Relaxed structures: Cr(110) on ZrO2(111) (baddeleyite structure)

The metal film is strained to fit the substrate, and the learned potential PET-MAD placed it. DFT then relaxed the substrate's upper half and the film's two nearest planes, with the rest of the film rigid.

The substrate's slab alone (24 O and 12 Zr atoms), relaxed in r2SCAN+rVV10:
36
Lattice="7.3281 0 0 -3.1438 6.7435 0 0 0 26.3906" pbc="T T F"
O 3.321 3.567 5.5
O -1.075 2.902 5.769
O 1.007 5.459 5.839
O -2.502 6.27 6.024
Zr 2.987 5.273 6.437
Zr -0.751 4.881 6.503
Zr 4.346 2.312 6.693
Zr 0.361 1.599 6.773
O 5.783 0.697 7.093
O 2.431 1.574 7.156
O 4.626 4.117 7.619
O 0.308 3.471 7.751
O -0.534 5.826 8.326
O 2.45 5.175 8.499
O 0.43 0.945 8.73
O 4.364 1.859 8.908
Zr 2.452 0.881 9.282
Zr 5.877 0.402 9.359
Zr 0.571 4.445 9.516
Zr 3.999 3.961 9.652
O 2.143 2.976 9.977
O -1.299 3.893 10.163
O 0.857 6.41 10.381
O 3.842 5.771 10.563
O 6.141 1.373 11.14
O 1.826 0.728 11.265
O 4.034 3.286 11.754
O 0.686 4.139 11.779
Zr -1.218 3.243 12.12
Zr 2.118 2.526 12.192
Zr 0.332 6.31 12.443
Zr 4.063 6.711 12.382
O -1.498 5.314 12.862
O 2.309 6.122 13.049
O 0.211 1.943 13.122
O 3.146 1.273 13.381

The strained film alone (32 Cr atoms), relaxed in r2SCAN+rVV10:
32
Lattice="7.3281 0 0 -3.1438 6.7435 0 0 0 26.3906" pbc="T T F"
Cr 6.438 0.133 15.451
Cr 1.465 0.976 15.451
Cr 3.82 1.819 15.451
Cr -1.153 2.662 15.451
Cr 1.202 3.505 15.451
Cr 3.557 4.348 15.451
Cr -1.416 5.191 15.451
Cr 0.939 6.034 15.451
Cr 2.774 0.134 17.554
Cr 5.129 0.976 17.554
Cr 0.156 1.819 17.554
Cr 2.511 2.662 17.554
Cr 4.866 3.505 17.554
Cr -0.107 4.348 17.554
Cr 2.248 5.191 17.554
Cr -2.725 6.034 17.554
Cr 6.438 0.133 19.665
Cr 1.464 0.976 19.665
Cr 3.82 1.819 19.665
Cr -1.154 2.662 19.665
Cr 1.202 3.505 19.665
Cr 3.557 4.348 19.665
Cr -1.416 5.191 19.665
Cr 0.939 6.034 19.665
Cr 2.773 0.133 21.747
Cr 5.129 0.976 21.747
Cr 0.155 1.819 21.747
Cr 2.511 2.662 21.747
Cr 4.866 3.505 21.747
Cr -0.107 4.348 21.747
Cr 2.248 5.191 21.747
Cr -2.725 6.034 21.747
